Relaxed surfaces of HgCa7O8 (Fm-3m)

Miller indices refer to the conventional cell with roughly a = 9.6 Å. A slab's termination, or an adsorbate's site, needn't be the most stable one. Unless it was free, the lattice is the bulk crystal's, which may come from another functional.

A (100) slab (21 Ca, 3 Hg and 24 O atoms), relaxed in r2SCAN with the first 16 atoms held:
48
Lattice="6.7895 0 0 0 6.7895 0 0 0 27.0849" pbc="T T F"
O 3.395 3.395 12.311
O 0 0 12.436
O 3.395 0 12.374
Ca 1.697 1.697 12.374
Ca 5.092 1.697 12.374
O 0 3.395 12.374
Ca 1.697 5.092 12.374
Ca 5.092 5.092 12.374
Ca 0 0 14.774
Ca 3.395 0 14.774
O 1.653 1.653 14.774
O 5.136 1.653 14.774
Ca 0 3.395 14.774
Hg 3.395 3.395 14.774
O 1.653 5.136 14.774
O 5.136 5.136 14.774
O 0 0 7.514
Ca 1.695 1.695 7.619
Ca 5.094 1.695 7.619
O 3.395 3.395 7.609
Ca 1.695 5.094 7.619
Ca 5.094 5.094 7.619
O 3.395 0 7.653
O 0 3.395 7.653
Hg 0 0 9.951
Ca 3.395 0 9.982
O 1.743 1.743 9.966
O 5.046 1.743 9.966
Ca 0 3.395 9.982
Ca 3.395 3.395 9.959
O 1.743 5.046 9.966
O 5.046 5.046 9.966
O 0 0 17.074
O 3.395 0 17.202
Ca 1.694 1.694 17.179
Ca 5.096 1.694 17.179
O 0 3.395 17.202
Ca 1.694 5.096 17.179
Ca 5.096 5.096 17.179
O 3.395 3.395 17.285
Hg 0 0 19.545
O 1.729 1.729 19.541
O 5.061 1.729 19.541
O 1.729 5.061 19.541
O 5.061 5.061 19.541
Ca 3.395 0 19.575
Ca 0 3.395 19.575
Ca 3.395 3.395 19.585

A (110) slab (28 Ca, 4 Hg and 32 O atoms), relaxed in r2SCAN:
64
Lattice="6.7895 0 0 0 9.6018 0 0 0 28.599" pbc="T T F"
Ca 5.029 2.385 7.627
Ca 1.76 7.217 7.627
O 5.101 4.379 7.665
O 1.688 5.223 7.665
Ca 0 4.801 8.951
Ca 3.395 4.801 9.002
Hg 0 0 9.24
O 6.672 2.068 9.193
O 3.503 2.229 9.245
O 3.287 7.372 9.245
O 0.118 7.533 9.193
Ca 3.395 0 9.527
Ca 1.709 2.414 10.829
O 1.618 4.764 10.802
O 5.171 4.837 10.802
Ca 5.081 7.187 10.829
O 1.757 0.018 11.029
Ca 5.072 2.441 10.959
Ca 1.717 7.161 10.959
O 5.032 9.584 11.029
Ca 0 4.801 12.538
Hg 3.395 4.801 12.532
Ca 0 0 12.635
O 3.387 2.341 12.602
O 0.004 2.402 12.589
O 6.786 7.2 12.589
O 3.402 7.261 12.602
Ca 3.395 0 12.698
O 1.732 0.003 14.301
Ca 1.697 2.405 14.274
Ca 5.092 2.396 14.325
O 1.662 4.803 14.299
O 5.127 4.798 14.299
Ca 1.697 7.205 14.325
Ca 5.092 7.197 14.274
O 5.057 9.599 14.301
Ca 0 4.801 15.901
O 3.398 2.399 16.01
O 6.782 2.46 15.997
Ca 3.395 4.801 15.964
O 0.008 7.142 15.997
O 3.391 7.203 16.01
Hg 0 0 16.067
Ca 3.395 0 16.061
Ca 1.678 2.36 17.64
O 1.638 4.819 17.57
O 5.152 4.783 17.57
Ca 5.112 7.241 17.64
O 5.013 0.037 17.797
Ca 5.103 2.387 17.77
Ca 1.686 7.215 17.77
O 1.777 9.565 17.797
Ca 0 4.801 19.072
O 0.108 2.572 19.354
O 3.277 2.732 19.406
Hg 3.395 4.801 19.359
O 3.513 6.869 19.406
O 6.682 7.03 19.354
Ca 0 0 19.597
Ca 3.395 0 19.648
O 1.706 0.422 20.934
O 5.083 9.18 20.934
Ca 1.635 2.416 20.972
Ca 5.155 7.186 20.972

A (210) slab (35 Ca, 5 Hg and 40 O atoms), relaxed in r2SCAN with the first 32 atoms held:
80
Lattice="9.6018 0 0 -4.8009 10.7352 0 0 0 24.7657" pbc="T T F"
Ca 2.4 2.147 10.787
O 4.801 2.091 10.759
Ca 7.201 2.147 10.787
O 0 2.203 10.815
O -2.4 7.515 10.787
Ca 0 7.515 10.787
O 2.4 7.515 10.787
Ca 4.801 7.515 10.787
O 0 9.69 11.804
Ca 0 4.294 11.86
O 2.338 4.294 11.86
Hg 4.801 4.294 11.86
O 7.264 4.294 11.86
O 4.801 9.634 11.916
Ca -2.4 9.662 11.86
Ca 2.4 9.662 11.86
Ca 0 1.074 12.934
O 2.4 1.074 12.934
Ca 4.801 1.074 12.934
O 7.201 1.074 12.934
Ca -2.4 6.441 12.934
O 0 6.385 12.906
Ca 2.4 6.441 12.934
O 4.801 6.497 12.962
O 0 3.249 13.951
Ca 2.4 3.221 14.007
Ca 7.201 3.221 14.007
O -2.463 8.588 14.007
Hg 0 8.588 14.007
O 2.463 8.588 14.007
Ca 4.801 8.588 14.007
O 4.801 3.193 14.063
O 0 1.291 7.544
Hg 0 6.595 7.522
Ca 4.801 6.636 7.52
Ca 2.414 1.287 7.619
O 4.801 1.299 7.639
Ca 7.188 1.287 7.619
O -2.182 6.6 7.591
O 2.182 6.6 7.591
O 4.801 8.456 8.621
Ca 0 3.227 8.708
O 2.403 3.18 8.741
Ca 4.801 3.217 8.747
O 7.199 3.18 8.741
Ca -2.328 8.571 8.714
Ca 2.328 8.571 8.714
O 0 8.652 8.822
O 4.801 5.478 9.364
Hg 0 0.009 9.482
O 2.46 0.021 9.574
Ca 4.801 0.02 9.579
O 7.141 0.021 9.574
Ca -2.351 5.349 9.597
Ca 2.351 5.349 9.597
O 0 5.311 9.78
O 0 0.046 15.237
Ca 2.424 0.04 15.22
O 4.801 0.023 15.237
Ca 7.178 0.04 15.22
Ca 0 5.335 15.168
O 2.395 5.336 15.212
O 7.207 5.336 15.212
Ca 4.801 5.376 15.226
O 2.547 2.186 16.053
Ca 4.801 2.177 16.11
O 7.055 2.186 16.053
Ca -2.397 7.549 16.067
Ca 2.397 7.549 16.067
O 4.801 7.596 16.074
Hg 0 2.088 16.157
O 0 7.467 16.171
O 0 4.004 17.145
O -2.391 9.491 17.124
Ca 0 9.454 17.143
O 2.391 9.491 17.124
Ca 2.418 4.043 17.162
Ca 7.184 4.043 17.162
O 4.801 4.152 17.167
Ca 4.801 9.516 17.196

A (311) slab (28 Ca, 4 Hg and 32 O atoms), relaxed in r2SCAN with the first 20 atoms held:
64
Lattice="6.7895 0 0 -3.3948 11.2591 0 0 0 26.6191" pbc="T T F"
O 3.395 2.074 11.815
O 0 2.047 11.871
O -1.742 7.717 11.89
O 1.742 7.717 11.89
Ca 1.697 3.582 12.595
Ca 5.092 3.582 12.595
Ca 0 9.212 12.595
Ca 3.395 9.212 12.595
O 3.395 5.118 13.319
O -1.742 10.707 13.3
O 1.742 10.707 13.3
O 0 5.091 13.376
Ca 0 1.024 14.043
Hg 3.395 1.024 14.043
Ca -1.697 6.653 14.043
Ca 1.697 6.653 14.043
O 3.395 8.215 14.71
O 1.653 2.599 14.785
O 5.136 2.599 14.785
O 0 8.188 14.767
O 3.38 4.522 7.734
O 2.012 10.197 7.718
Hg 0.142 0.152 8.222
Ca 3.667 0.21 8.255
Ca 4.976 5.811 8.335
Ca 1.829 5.854 8.329
O 1.655 1.404 8.922
O -0.007 7.214 8.869
O 3.432 7.208 9.145
O 5.028 1.644 9.17
Ca 3.371 3.165 9.474
Ca 1.779 8.803 9.56
Ca -0.051 2.985 9.779
Ca -1.681 8.677 9.783
O 1.669 4.563 10.324
O 5.095 4.593 10.349
O 0.004 10.265 10.308
O 3.458 10.195 10.559
Hg 0.031 6.183 11.116
Ca 1.724 0.488 11.153
Ca 5.097 0.509 11.172
Ca 3.384 6.145 11.193
Ca 0.023 4.087 15.481
Ca 3.391 4.071 15.502
Ca -1.696 9.719 15.455
Ca 1.655 9.709 15.52
O -1.657 5.543 16.203
O 3.328 11.228 16.244
O 1.76 5.621 16.278
O 0.01 11.196 16.399
Ca 5.056 1.586 16.838
Hg 3.372 7.16 16.869
Ca 1.672 1.445 17.172
Ca 0.021 7.1 17.152
O -0.043 3.041 17.543
O -1.788 8.604 17.539
O 3.414 3.129 17.625
O 1.579 8.828 17.689
Ca 5.193 4.492 18.301
Ca 3.432 10.007 18.298
Ca 1.572 4.417 18.361
Ca -0.226 10.02 18.408
O 1.588 0.087 18.923
O 0.018 5.761 18.895
